Relaxed structures from a DFT study of Si at the coincidence interface of Cu(111) with Si-terminated 3C-SiC(111)

They can include metastable forms and reference structures, such as a clean host or a free molecule. Learned potentials proposed many of the starting structures, and made any amorphous part.

A periodic cell (C36Cu90Si37), relaxed in r2SCAN with the first 31 atoms held:
163
Lattice="8.8487 2.1895 0 -6.3205 6.5684 0 0 0 24.6907" pbc="T T T"
Si -6.311 6.565 21.035
Si -2.102 2.193 21.056
Si 0.854 2.906 21.062
Si 3.801 3.646 21.059
Si -4.214 4.379 21.062
Si -1.255 5.106 21.078
Si 1.691 5.828 21.056
Si -3.354 7.295 21.056
Si -0.404 8.031 21.062
C 4.23 1.941 21.624
C 2.111 4.128 21.624
C 5.064 4.869 21.624
C 1.278 1.195 21.674
C 7.186 2.686 21.674
C -0.829 3.401 21.689
C -2.945 5.589 21.689
C 0.008 6.327 21.689
C 2.941 7.057 21.674
Cu 1.317 2.078 23.549
Cu -1.25 2.238 23.498
Cu 6.401 2.279 23.549
Cu -0.014 4.308 23.487
Cu -2.566 4.429 23.487
Cu -3.741 6.535 23.498
Cu 1.226 6.544 23.498
Cu -6.311 6.565 23.499
Cu -1.185 6.579 23.487
Cu 3.686 6.581 23.549
Cu 3.895 2.175 23.578
Cu 2.481 4.3 23.578
Cu 5.029 4.463 23.578
Cu -0.006 1.452 0.901
Cu 2.557 1.461 0.909
Cu 5.099 1.458 0.902
Cu 1.257 3.619 0.902
Cu 3.803 3.648 0.921
Cu -1.277 3.65 0.877
Cu 6.319 3.662 0.91
Cu 0.018 5.814 0.877
Cu 2.531 5.82 0.909
Cu -5.042 5.855 0.899
Cu -2.503 5.855 0.876
Cu 5.05 5.866 0.901
Cu 1.287 8.015 0.9
Cu 1.28 0.73 2.965
Cu -2.52 2.926 2.96
Cu 0.005 2.914 2.96
Cu 2.541 2.916 2.977
Cu 5.073 2.916 2.977
Cu 7.597 2.919 2.965
Cu -3.777 5.119 2.959
Cu -1.25 5.107 2.95
Cu 1.275 5.099 2.96
Cu 3.807 5.111 2.977
Cu -2.503 7.298 2.959
Cu 0.024 7.291 2.958
Cu 2.545 7.297 2.964
Cu -1.255 2.192 5.025
Cu 1.278 2.184 5.024
Cu 3.81 2.184 5.029
Cu 6.342 2.187 5.025
Cu -2.515 4.383 5.023
Cu 0.014 4.37 5.023
Cu 2.543 4.376 5.028
Cu 5.075 4.378 5.029
Cu -6.303 6.567 5.015
Cu -3.767 6.57 5.022
Cu -1.237 6.566 5.023
Cu 1.283 6.558 5.023
Cu 3.807 6.569 5.024
Cu 0.012 1.454 7.072
Cu 2.553 1.457 7.099
Cu 5.09 1.466 7.086
Cu 1.287 3.632 7.086
Cu 3.814 3.647 7.085
Cu -1.257 3.653 7.09
Cu 6.34 3.651 7.099
Cu -5.032 5.845 7.071
Cu -2.494 5.848 7.089
Cu 0.026 5.822 7.089
Cu 2.549 5.833 7.098
Cu 5.067 5.842 7.086
Cu 1.294 8.02 7.07
Cu 1.281 0.75 9.135
Cu -0.007 2.929 9.123
Cu 7.593 2.901 9.135
Cu -3.74 5.13 9.121
Cu 0.031 7.263 9.122
Cu 2.576 7.291 9.134
Cu -2.535 2.934 9.159
Cu 2.563 2.92 9.163
Cu 5.073 2.926 9.163
Cu -1.237 5.108 9.181
Cu 1.293 5.07 9.158
Cu 3.816 5.096 9.162
Cu -2.474 7.318 9.159
Si -6.299 6.566 11.115
Cu -1.295 2.145 11.184
Cu 6.321 2.108 11.189
Cu 1.228 2.246 11.189
Cu 1.351 6.541 11.18
Cu -3.78 6.639 11.181
Cu 3.897 6.592 11.184
Cu 3.794 2.196 11.335
Cu -2.491 4.394 11.269
Cu 0.008 4.38 11.272
Cu 2.569 4.395 11.331
Cu 5.088 4.36 11.336
Cu -1.235 6.551 11.271
Si 2.95 0.731 13.448
Si 0.838 2.932 13.443
Si -4.183 4.378 13.444
Si 6.752 4.366 13.447
Si -1.255 5.105 13.431
Si 1.702 5.839 13.447
Si -0.42 8.004 13.444
Si 3.801 3.646 13.462
Si -6.311 6.564 13.508
C 1.268 1.224 14.11
C 4.221 1.94 14.108
C 7.165 2.662 14.109
C -0.843 3.404 14.113
C 2.115 4.135 14.108
C 5.069 4.861 14.108
C -2.934 5.599 14.113
C 0.012 6.312 14.113
C 2.971 7.049 14.109
Si 1.272 1.219 16.004
Si 4.22 1.943 16.01
Si 7.168 2.668 16.004
Si -0.837 3.403 16.006
Si 2.117 4.134 16.01
Si 5.067 4.86 16.01
Si -2.938 5.595 16.006
Si 0.01 6.318 16.006
Si 2.964 7.05 16.004
C -0.416 1.699 16.628
C 2.536 2.43 16.633
C 5.487 3.158 16.633
C -2.521 3.892 16.637
C 0.429 4.616 16.637
C 3.381 5.349 16.633
C -4.625 6.083 16.628
C -1.674 6.809 16.637
C 1.276 7.535 16.628
Si -0.414 1.7 18.521
Si 2.538 2.429 18.531
Si 5.487 3.16 18.531
Si -2.522 3.892 18.535
Si 0.429 4.615 18.535
Si 3.379 5.348 18.531
Si -4.625 6.079 18.521
Si -1.673 6.809 18.535
Si 1.273 7.537 18.521
C 3.801 3.646 19.146
C -6.311 6.565 19.142
C -2.093 2.188 19.151
C 0.849 2.908 19.154
C -4.21 4.382 19.154
C -1.255 5.106 19.169
C 1.69 5.838 19.152
C -3.362 7.29 19.151
C -0.404 8.026 19.154

A periodic cell (C36Cu90Si37), relaxed in r2SCAN with the first 31 atoms held:
163
Lattice="8.8487 2.1895 0 -6.3205 6.5684 0 0 0 24.6907" pbc="T T T"
Si -6.311 6.565 21.035
Si -2.102 2.193 21.056
Si 0.854 2.906 21.062
Si 3.801 3.646 21.059
Si -4.214 4.379 21.062
Si -1.255 5.106 21.078
Si 1.691 5.828 21.056
Si -3.354 7.295 21.056
Si -0.404 8.031 21.062
C 4.23 1.941 21.624
C 2.111 4.128 21.624
C 5.064 4.869 21.624
C 1.278 1.195 21.674
C 7.186 2.686 21.674
C -0.829 3.401 21.689
C -2.945 5.589 21.689
C 0.008 6.327 21.689
C 2.941 7.057 21.674
Cu 1.317 2.078 23.549
Cu -1.25 2.238 23.498
Cu 6.401 2.279 23.549
Cu -0.014 4.308 23.487
Cu -2.566 4.429 23.487
Cu -3.741 6.535 23.498
Cu 1.226 6.544 23.498
Cu -6.311 6.565 23.499
Cu -1.185 6.579 23.487
Cu 3.686 6.581 23.549
Cu 3.895 2.175 23.578
Cu 2.481 4.3 23.578
Cu 5.029 4.463 23.578
Cu 0.019 1.415 0.9
Cu 2.582 1.422 0.908
Cu 5.123 1.421 0.9
Cu -1.252 3.614 0.878
Cu 1.284 3.581 0.902
Cu 3.827 3.611 0.919
Cu 6.347 3.627 0.913
Cu -5.015 5.817 0.902
Cu -2.477 5.82 0.874
Cu 0.045 5.778 0.876
Cu 2.558 5.783 0.908
Cu 5.079 5.829 0.905
Cu 1.314 7.977 0.897
Cu -1.199 5.036 2.948
Cu 1.331 0.659 2.966
Cu 0.055 2.84 2.959
Cu 2.592 2.842 2.975
Cu 5.125 2.845 2.974
Cu 7.649 2.844 2.967
Cu -2.468 2.854 2.966
Cu -3.721 5.048 2.96
Cu 1.326 5.026 2.959
Cu 3.856 5.039 2.973
Cu -2.453 7.226 2.961
Cu 0.076 7.221 2.954
Cu 2.598 7.225 2.962
Cu -1.178 2.081 5.027
Cu 1.353 2.08 5.027
Cu 3.891 2.078 5.028
Cu 6.416 2.081 5.029
Cu -2.431 4.276 5.03
Cu 0.091 4.263 5.022
Cu 2.619 4.262 5.025
Cu 5.143 4.275 5.027
Cu -3.693 6.463 5.024
Cu -1.16 6.462 5.018
Cu 1.36 6.453 5.011
Cu 3.889 6.464 5.019
Cu 2.623 8.647 5.018
Cu 0.114 1.311 7.072
Cu 2.658 1.316 7.084
Cu 5.192 1.319 7.103
Cu -1.145 3.502 7.099
Cu 1.386 3.496 7.101
Cu 3.912 3.499 7.094
Cu 6.427 3.517 7.089
Cu -4.931 5.697 7.078
Cu -2.386 5.71 7.085
Cu 0.134 5.683 7.08
Cu 2.651 5.687 7.07
Cu 5.176 5.707 7.089
Cu 1.39 7.877 7.068
Cu 1.407 0.564 9.124
Cu 7.701 2.751 9.107
Cu 3.96 4.926 9.134
Cu -3.617 4.972 9.127
Cu 0.164 7.092 9.137
Cu 2.693 7.115 9.117
Cu 0.132 2.718 9.153
Cu 2.683 2.72 9.165
Cu 5.197 2.744 9.185
Cu -2.402 2.761 9.175
Cu -1.114 4.917 9.152
Cu 1.431 4.901 9.166
Cu -2.358 7.139 9.173
Si 1.513 6.323 11.119
Cu 2.65 8.56 11.135
Cu 6.473 1.881 11.209
Cu -1.148 1.966 11.218
Cu 0.179 4.156 11.247
Cu 2.779 4.153 11.239
Cu -3.646 6.433 11.212
Cu 4.026 6.403 11.153
Cu 1.388 2.013 11.264
Cu -2.358 4.203 11.269
Cu 5.254 4.157 11.313
Cu -1.071 6.311 11.251
Cu 3.972 1.963 11.402
Si -0.017 0.046 13.448
Si -2.116 2.214 13.441
Si 0.822 2.972 13.44
Si -4.214 4.412 13.436
Si -1.28 5.134 13.435
Si 2.92 0.765 13.454
Si 5.871 1.478 13.47
Si 3.792 3.683 13.454
Si 1.672 5.898 13.505
C 1.244 1.264 14.106
C 4.191 1.976 14.114
C 7.143 2.7 14.111
C -0.86 3.437 14.114
C 2.098 4.18 14.097
C 5.051 4.898 14.11
C -2.96 5.631 14.108
C -0.02 6.35 14.126
C 2.949 7.099 14.11
Si 1.254 1.246 16.002
Si 4.203 1.968 16.015
Si 7.154 2.694 16.005
Si -0.851 3.428 16.007
Si 2.103 4.162 16.006
Si 5.053 4.886 16.008
Si -2.957 5.621 16.005
Si -0.01 6.345 16.015
Si 2.948 7.082 16.003
C -0.431 1.723 16.629
C 2.52 2.457 16.632
C 5.472 3.182 16.634
C -2.535 3.916 16.636
C 0.415 4.64 16.637
C 3.368 5.377 16.631
C -4.64 6.11 16.628
C -1.692 6.832 16.641
C 1.26 7.56 16.63
Si -0.422 1.714 18.522
Si 2.529 2.444 18.531
Si 5.479 3.174 18.531
Si -2.53 3.906 18.535
Si 0.421 4.629 18.536
Si 3.37 5.364 18.529
Si -4.634 6.095 18.521
Si -1.683 6.823 18.538
Si 1.264 7.551 18.522
C 0.001 0.009 19.143
C 3.794 3.659 19.145
C 2.95 0.735 19.152
C 5.908 1.47 19.155
C -2.101 2.201 19.151
C 0.841 2.921 19.155
C -4.217 4.395 19.153
C -1.262 5.118 19.169
C 1.683 5.851 19.152

A periodic cell (C36Cu90Si37), relaxed in r2SCAN with the first 31 atoms held:
163
Lattice="8.8487 2.1895 0 -6.3205 6.5684 0 0 0 24.6907" pbc="T T T"
Si -6.311 6.565 21.035
Si -2.102 2.193 21.056
Si 0.854 2.906 21.062
Si 3.801 3.646 21.059
Si -4.214 4.379 21.062
Si -1.255 5.106 21.078
Si 1.691 5.828 21.056
Si -3.354 7.295 21.056
Si -0.404 8.031 21.062
C 4.23 1.941 21.624
C 2.111 4.128 21.624
C 5.064 4.869 21.624
C 1.278 1.195 21.674
C 7.186 2.686 21.674
C -0.829 3.401 21.689
C -2.945 5.589 21.689
C 0.008 6.327 21.689
C 2.941 7.057 21.674
Cu 1.317 2.078 23.549
Cu -1.25 2.238 23.498
Cu 6.401 2.279 23.549
Cu -0.014 4.308 23.487
Cu -2.566 4.429 23.487
Cu -3.741 6.535 23.498
Cu 1.226 6.544 23.498
Cu -6.311 6.565 23.499
Cu -1.185 6.579 23.487
Cu 3.686 6.581 23.549
Cu 3.895 2.175 23.578
Cu 2.481 4.3 23.578
Cu 5.029 4.463 23.578
Cu -0.026 1.499 0.899
Cu 2.539 1.506 0.912
Cu 5.081 1.501 0.908
Cu -1.298 3.694 0.875
Cu 1.238 3.666 0.901
Cu 3.784 3.694 0.919
Cu 6.302 3.706 0.906
Cu -5.061 5.901 0.898
Cu -2.523 5.9 0.875
Cu -0.001 5.86 0.878
Cu 2.51 5.866 0.909
Cu 5.031 5.91 0.9
Cu 1.267 8.06 0.904
Cu -1.288 5.196 2.946
Cu 1.239 0.821 2.961
Cu -2.561 3.013 2.959
Cu -0.035 3.005 2.958
Cu 2.506 3.004 2.973
Cu 5.039 3.006 2.974
Cu 7.56 3.007 2.964
Cu -3.816 5.208 2.958
Cu 1.239 5.187 2.961
Cu 3.769 5.2 2.976
Cu -2.541 7.384 2.965
Cu -0.012 7.377 2.967
Cu 2.507 7.385 2.966
Cu -0.04 0.129 5.019
Cu -1.313 2.324 5.019
Cu 1.222 2.318 5.014
Cu 3.761 2.318 5.027
Cu 6.29 2.316 5.026
Cu -2.569 4.513 5.018
Cu -0.044 4.507 5.023
Cu 2.49 4.501 5.027
Cu 5.012 4.508 5.03
Cu -3.831 6.702 5.017
Cu -1.297 6.696 5.03
Cu 1.229 6.683 5.028
Cu 3.752 6.699 5.027
Cu -0.061 1.635 7.062
Cu 2.482 1.64 7.075
Cu 5.023 1.639 7.092
Cu -1.326 3.827 7.093
Cu 1.205 3.81 7.082
Cu 3.738 3.817 7.109
Cu 6.262 3.828 7.083
Cu -5.109 6.018 7.078
Cu -2.584 6.021 7.08
Cu -0.052 6.004 7.101
Cu 2.48 5.99 7.093
Cu 4.996 6.019 7.086
Cu 1.22 8.184 7.073
Cu 1.199 0.956 9.104
Cu 3.762 0.967 9.133
Cu -2.624 3.145 9.149
Cu -0.102 3.132 9.144
Cu 7.5 3.101 9.1
Cu -3.856 5.347 9.148
Cu 2.48 7.488 9.13
Cu 2.453 3.143 9.169
Cu 4.998 3.144 9.182
Cu -1.356 5.341 9.153
Cu 1.196 5.313 9.154
Cu 3.74 5.319 9.175
Cu -0.046 7.496 9.167
Cu -0.044 0.241 11.137
Si 1.104 2.478 11.117
Cu -1.413 2.366 11.162
Cu 6.231 2.377 11.242
Cu -0.133 4.648 11.206
Cu 1.232 6.806 11.238
Cu 3.783 6.84 11.238
Cu -3.856 6.916 11.173
Cu 3.658 2.492 11.279
Cu -2.6 4.648 11.273
Cu 2.437 4.672 11.287
Cu -1.347 6.841 11.277
Cu 4.975 4.618 11.395
Si 6.767 4.315 13.443
Si -1.227 5.066 13.425
Si 1.716 5.806 13.442
Si -0.402 7.974 13.443
Si 0.876 2.86 13.504
Si 3.814 3.611 13.469
Si -4.164 4.337 13.453
Si -3.334 7.255 13.453
Si 2.559 8.706 13.45
C 1.296 1.163 14.123
C 4.241 1.907 14.12
C 7.188 2.621 14.108
C -0.818 3.357 14.097
C 2.129 4.098 14.111
C 5.089 4.822 14.11
C -2.908 5.554 14.112
C 0.029 6.28 14.111
C 2.99 7.008 14.106
Si 1.289 1.18 16.009
Si 4.235 1.917 16.014
Si 7.184 2.64 16.001
Si -0.822 3.371 16.002
Si 2.128 4.107 16.013
Si 5.08 4.832 16.012
Si -2.921 5.563 16.007
Si 0.024 6.292 16.005
Si 2.979 7.022 16.002
C -0.401 1.67 16.627
C 2.548 2.403 16.636
C 5.502 3.132 16.635
C -2.505 3.862 16.635
C 0.44 4.59 16.635
C 3.394 5.322 16.633
C -4.608 6.049 16.632
C -1.66 6.782 16.637
C 1.29 7.509 16.627
Si -0.405 1.684 18.521
Si 2.545 2.413 18.532
Si 5.496 3.145 18.532
Si -2.512 3.875 18.535
Si 0.436 4.6 18.535
Si 3.386 5.332 18.531
Si -4.616 6.061 18.523
Si -1.665 6.793 18.536
Si 1.282 7.521 18.521
C 3.808 3.631 19.146
C -6.304 6.551 19.142
C -2.085 2.174 19.152
C 0.856 2.895 19.154
C -4.202 4.366 19.154
C -1.249 5.092 19.169
C 1.696 5.824 19.151
C -3.355 7.275 19.152
C -0.397 8.012 19.154

A periodic cell (C36Cu90Si37), relaxed in r2SCAN with the first 31 atoms held:
163
Lattice="8.8487 2.1895 0 -6.3205 6.5684 0 0 0 24.6907" pbc="T T T"
Si -6.311 6.565 21.035
Si -2.102 2.193 21.056
Si 0.854 2.906 21.062
Si 3.801 3.646 21.059
Si -4.214 4.379 21.062
Si -1.255 5.106 21.078
Si 1.691 5.828 21.056
Si -3.354 7.295 21.056
Si -0.404 8.031 21.062
C 4.23 1.941 21.624
C 2.111 4.128 21.624
C 5.064 4.869 21.624
C 1.278 1.195 21.674
C 7.186 2.686 21.674
C -0.829 3.401 21.689
C -2.945 5.589 21.689
C 0.008 6.327 21.689
C 2.941 7.057 21.674
Cu 1.317 2.078 23.549
Cu -1.25 2.238 23.498
Cu 6.401 2.279 23.549
Cu -0.014 4.308 23.487
Cu -2.566 4.429 23.487
Cu -3.741 6.535 23.498
Cu 1.226 6.544 23.498
Cu -6.311 6.565 23.499
Cu -1.185 6.579 23.487
Cu 3.686 6.581 23.549
Cu 3.895 2.175 23.578
Cu 2.481 4.3 23.578
Cu 5.029 4.463 23.578
Cu 0.001 1.448 0.901
Cu 2.564 1.456 0.909
Cu 5.105 1.454 0.904
Cu -1.27 3.646 0.879
Cu 1.265 3.614 0.905
Cu 3.809 3.643 0.92
Cu 6.326 3.66 0.91
Cu -5.035 5.85 0.9
Cu 0.025 5.81 0.877
Cu 2.537 5.816 0.909
Cu -2.496 5.851 0.877
Cu 5.057 5.862 0.903
Cu 1.294 8.01 0.9
Cu 1.294 0.723 2.963
Cu -2.51 2.919 2.963
Cu 0.017 2.904 2.962
Cu 2.556 2.908 2.979
Cu 5.088 2.909 2.977
Cu 7.61 2.91 2.963
Cu -3.763 5.111 2.962
Cu -1.236 5.099 2.952
Cu 1.287 5.089 2.962
Cu 3.816 5.102 2.975
Cu -2.492 7.29 2.963
Cu 0.036 7.282 2.959
Cu 2.558 7.289 2.962
Cu -1.239 2.183 5.024
Cu 1.303 2.174 5.022
Cu 3.838 2.176 5.034
Cu 6.366 2.175 5.029
Cu -2.49 4.373 5.031
Cu 0.036 4.358 5.029
Cu 2.564 4.364 5.038
Cu 5.088 4.367 5.029
Cu 1.303 6.545 5.021
Cu -6.282 6.557 5.011
Cu -3.75 6.558 5.029
Cu -1.22 6.557 5.025
Cu 3.83 6.556 5.022
Cu 2.587 1.444 7.089
Cu 5.124 1.45 7.1
Cu 0.04 1.459 7.054
Cu -1.226 3.635 7.106
Cu 1.314 3.62 7.098
Cu 3.836 3.631 7.106
Cu 6.359 3.634 7.09
Cu -5.013 5.822 7.074
Cu -2.477 5.833 7.098
Cu 0.035 5.805 7.085
Cu 2.575 5.82 7.101
Cu 5.108 5.817 7.086
Cu 1.325 8 7.07
Cu 1.317 0.717 9.11
Cu 0.033 2.888 9.149
Cu 7.629 2.894 9.107
Cu -3.734 5.113 9.136
Si 2.599 7.271 9.118
Cu -2.504 2.909 9.169
Cu 2.588 2.887 9.182
Cu 5.109 2.911 9.18
Cu -1.21 5.087 9.184
Cu 1.316 5.052 9.157
Cu 3.83 5.088 9.181
Cu -2.437 7.296 9.161
Cu 0.092 7.262 9.151
Cu -6.274 6.535 11.114
Cu -1.268 2.131 11.195
Cu 6.36 2.112 11.227
Cu 1.26 2.192 11.216
Cu 1.393 6.493 11.175
Cu -3.72 6.626 11.192
Cu 3.917 6.581 11.197
Cu 0.04 4.341 11.275
Cu -2.466 4.385 11.27
Cu 5.114 4.354 11.349
Cu -1.172 6.53 11.271
Cu 3.842 2.169 11.359
Cu 2.596 4.342 11.361
Si 0.835 2.938 13.448
Si 6.744 4.364 13.449
Si -1.262 5.108 13.432
Si 1.7 5.848 13.446
Si -6.319 6.567 13.438
Si 2.94 0.739 13.454
Si 3.799 3.65 13.473
Si -4.194 4.38 13.451
Si -0.431 8.008 13.457
C 1.257 1.226 14.102
C 4.212 1.943 14.116
C 7.161 2.663 14.104
C -0.849 3.406 14.109
C 2.109 4.142 14.11
C 5.065 4.865 14.114
C -2.941 5.603 14.109
C 0.006 6.315 14.111
C 2.965 7.058 14.108
Si 1.265 1.22 15.998
Si 4.215 1.945 16.015
Si 7.165 2.669 15.999
Si -0.841 3.405 16.005
Si 2.113 4.138 16.011
Si 5.063 4.862 16.014
Si -2.943 5.598 16.006
Si 0.006 6.321 16.006
Si 2.96 7.055 15.998
C -0.421 1.7 16.625
C 2.53 2.432 16.633
C 5.484 3.159 16.634
C -2.524 3.895 16.636
C 0.425 4.618 16.636
C 3.377 5.353 16.634
C -4.63 6.086 16.626
C -1.678 6.81 16.638
C 1.272 7.537 16.627
Si -0.416 1.701 18.52
Si 2.535 2.43 18.531
Si 5.485 3.162 18.531
Si -2.524 3.894 18.535
Si 0.427 4.617 18.535
Si 3.376 5.35 18.53
Si -4.628 6.081 18.52
Si -1.675 6.81 18.536
Si 1.271 7.538 18.52
C 3.799 3.647 19.145
C -6.314 6.566 19.142
C -2.095 2.19 19.151
C 0.846 2.909 19.154
C -4.212 4.383 19.154
C -1.257 5.107 19.169
C 1.688 5.839 19.151
C -3.364 7.291 19.152
C -0.406 8.027 19.154

A periodic cell (C36Cu90Si37), relaxed in r2SCAN with the first 31 atoms held:
163
Lattice="8.8487 2.1895 0 -6.3205 6.5684 0 0 0 24.6907" pbc="T T T"
Si -6.311 6.565 21.035
Si -2.102 2.193 21.056
Si 0.854 2.906 21.062
Si 3.801 3.646 21.059
Si -4.214 4.379 21.062
Si -1.255 5.106 21.078
Si 1.691 5.828 21.056
Si -3.354 7.295 21.056
Si -0.404 8.031 21.062
C 4.23 1.941 21.624
C 2.111 4.128 21.624
C 5.064 4.869 21.624
C 1.278 1.195 21.674
C 7.186 2.686 21.674
C -0.829 3.401 21.689
C -2.945 5.589 21.689
C 0.008 6.327 21.689
C 2.941 7.057 21.674
Cu 1.317 2.078 23.549
Cu -1.25 2.238 23.498
Cu 6.401 2.279 23.549
Cu -0.014 4.308 23.487
Cu -2.566 4.429 23.487
Cu -3.741 6.535 23.498
Cu 1.226 6.544 23.498
Cu -6.311 6.565 23.499
Cu -1.185 6.579 23.487
Cu 3.686 6.581 23.549
Cu 3.895 2.175 23.578
Cu 2.481 4.3 23.578
Cu 5.029 4.463 23.578
Cu -0.016 1.457 0.9
Cu 2.547 1.464 0.91
Cu 5.089 1.461 0.906
Cu 1.247 3.625 0.901
Cu -1.288 3.655 0.876
Cu 3.793 3.653 0.921
Cu 6.31 3.668 0.908
Cu 0.009 5.819 0.877
Cu 2.519 5.825 0.909
Cu -5.052 5.859 0.9
Cu -2.514 5.86 0.878
Cu 5.039 5.87 0.903
Cu 1.276 8.019 0.902
Cu 1.259 0.74 2.964
Cu -2.543 2.937 2.961
Cu -0.016 2.925 2.957
Cu 2.522 2.925 2.973
Cu 5.057 2.929 2.974
Cu 7.577 2.927 2.962
Cu -3.797 5.128 2.962
Cu -1.269 5.117 2.952
Cu 1.256 5.107 2.962
Cu 3.782 5.122 2.979
Cu -2.525 7.308 2.963
Cu 0.003 7.297 2.964
Cu 2.525 7.307 2.965
Cu -0.013 0.016 5.019
Cu -1.287 2.209 5.015
Cu 1.252 2.2 5.02
Cu 3.79 2.207 5.026
Cu 6.314 2.2 5.026
Cu -2.54 4.397 5.031
Cu -0.015 4.389 5.027
Cu 2.512 4.382 5.034
Cu 5.038 4.399 5.027
Cu -3.796 6.584 5.023
Cu -1.272 6.582 5.032
Cu 1.257 6.571 5.024
Cu 3.778 6.585 5.031
Cu -0.032 1.486 7.061
Cu 2.536 1.474 7.072
Cu 5.05 1.486 7.1
Cu 1.236 3.649 7.103
Cu -1.287 3.667 7.101
Cu 3.768 3.669 7.108
Cu 6.276 3.671 7.071
Cu 2.505 5.837 7.093
Cu -5.076 5.87 7.071
Cu -2.538 5.858 7.105
Cu -0.014 5.862 7.093
Cu 5.025 5.869 7.098
Cu 1.252 8.042 7.069
Cu 1.231 0.788 9.107
Si -0.061 2.929 9.136
Cu 7.542 2.942 9.103
Cu -3.826 5.169 9.148
Cu -0.001 7.307 9.149
Cu 2.51 7.309 9.11
Cu 2.511 2.938 9.177
Cu -2.583 2.966 9.158
Cu 5.03 2.956 9.182
Cu -1.288 5.124 9.189
Cu 1.233 5.082 9.176
Cu 3.759 5.129 9.185
Cu -2.523 7.337 9.161
Cu 8.826 2.208 11.127
Cu -1.362 2.188 11.169
Cu 6.293 2.162 11.212
Cu 1.166 2.285 11.18
Cu 1.291 6.56 11.195
Cu 3.817 6.63 11.221
Cu -3.821 6.689 11.179
Cu 3.745 2.233 11.336
Cu -0.074 4.404 11.277
Cu -2.578 4.456 11.293
Cu -1.269 6.602 11.274
Cu 2.513 4.427 11.381
Cu 5.028 4.399 11.352
Si 0.849 2.929 13.443
Si 6.764 4.354 13.446
Si -1.239 5.097 13.437
Si -6.3 6.56 13.449
Si -3.363 7.296 13.446
Si -0.414 8.001 13.449
Si 3.809 3.641 13.472
Si -4.172 4.368 13.453
Si 1.716 5.84 13.452
C 1.276 1.218 14.103
C 4.227 1.934 14.111
C 7.177 2.653 14.104
C -0.834 3.396 14.115
C 2.123 4.133 14.112
C 5.082 4.853 14.111
C -2.922 5.594 14.108
C 0.024 6.309 14.112
C 2.984 7.048 14.106
Si 1.277 1.214 15.997
Si 4.226 1.939 16.012
Si 7.177 2.663 15.999
Si -0.83 3.398 16.005
Si 2.123 4.132 16.012
Si 5.075 4.856 16.012
Si -2.93 5.59 16.006
Si 0.019 6.315 16.008
Si 2.973 7.048 16.001
C -0.41 1.694 16.626
C 2.541 2.426 16.632
C 5.494 3.153 16.633
C -2.514 3.888 16.637
C 0.435 4.613 16.637
C 3.389 5.347 16.633
C -4.617 6.079 16.626
C -1.666 6.805 16.636
C 1.284 7.532 16.627
Si -0.41 1.697 18.52
Si 2.541 2.426 18.53
Si 5.492 3.158 18.53
Si -2.518 3.89 18.535
Si 0.433 4.613 18.535
Si 3.383 5.347 18.531
Si -4.621 6.077 18.52
Si -1.669 6.807 18.535
Si 1.278 7.535 18.521
C 3.805 3.644 19.145
C -6.307 6.563 19.142
C -2.089 2.186 19.151
C 0.852 2.906 19.154
C -4.206 4.38 19.154
C -1.252 5.104 19.169
C 1.694 5.836 19.152
C -3.359 7.288 19.151
C -0.401 8.024 19.154
